Relaxed crystal structures

TiMn2C (P4/nmm), relaxed in r2SCAN:
{"group": "P4/nmm", "origin": 2, "cell": {"a": 3.069, "c": 10.261}, "sites": [["C", "2c", 0.25, 0.25, 0.1058], ["Ti", "2c", 0.25, 0.25, 0.901], ["Mn", "2c", 0.25, 0.25, 0.2979], ["Mn", "2c", 0.25, 0.25, 0.5774]]}

Ti2CrMn2C2 (I4/mmm), relaxed in r2SCAN:
{"group": "I4/mmm", "cell": {"a": 3.062, "c": 17.63}, "sites": [["Cr", "2a", 0, 0, 0], ["Mn", "4e", 0, 0, 0.4217], ["C", "4e", 0, 0, 0.3114], ["Ti", "4e", 0, 0, 0.1921]]}

Ti2CrMn2C2 (I4/mmm), relaxed in PBEsol:
{"group": "I4/mmm", "cell": {"a": 2.975, "c": 16.989}, "sites": [["Cr", "2a", 0, 0, 0], ["Mn", "4e", 0, 0, 0.4248], ["C", "4e", 0, 0, 0.3134], ["Ti", "4e", 0, 0, 0.1888]]}

Ti3Cr2Mn3C3 (P4/mmm), relaxed in PBEsol:
{"group": "P4/mmm", "cell": {"a": 2.957, "c": 13.294}, "sites": [["Mn", "1a", 0, 0, 0], ["Cr", "2h", 0.5, 0.5, 0.1068], ["Mn", "2g", 0, 0, 0.1943], ["C", "2g", 0, 0, 0.3369], ["Ti", "2h", 0.5, 0.5, 0.3407], ["Ti", "1b", 0, 0, 0.5], ["C", "1d", 0.5, 0.5, 0.5]]}

Ti2WMn2C2 (I4/mmm), relaxed in PBEsol:
{"group": "I4/mmm", "cell": {"a": 3.014, "c": 17.197}, "sites": [["W", "2a", 0, 0, 0], ["Mn", "4e", 0, 0, 0.421], ["C", "4e", 0, 0, 0.3114], ["Ti", "4e", 0, 0, 0.1894]]}

TiCrMnC (P4/mmm), relaxed in PBEsol:
{"group": "P4/mmm", "cell": {"a": 2.95, "c": 19.773}, "sites": [["Cr", "1a", 0, 0, 0], ["Mn", "2h", 0.5, 0.5, 0.0647], ["C", "2h", 0.5, 0.5, 0.1607], ["Ti", "2g", 0, 0, 0.1629], ["Ti", "2h", 0.5, 0.5, 0.2687], ["C", "2g", 0, 0, 0.2702], ["Mn", "2g", 0, 0, 0.3661], ["Cr", "2h", 0.5, 0.5, 0.4279], ["Cr", "1b", 0, 0, 0.5]]}

TiCrMnC (P4/mmm), relaxed in r2SCAN:
{"group": "P4/mmm", "cell": {"a": 3.05, "c": 20.616}, "sites": [["Cr", "1a", 0, 0, 0], ["Mn", "2h", 0.5, 0.5, 0.0671], ["C", "2h", 0.5, 0.5, 0.1614], ["Ti", "2g", 0, 0, 0.1645], ["Ti", "2h", 0.5, 0.5, 0.2635], ["C", "2g", 0, 0, 0.2668], ["Mn", "2g", 0, 0, 0.3615], ["Cr", "2h", 0.5, 0.5, 0.428], ["Cr", "1b", 0, 0, 0.5]]}
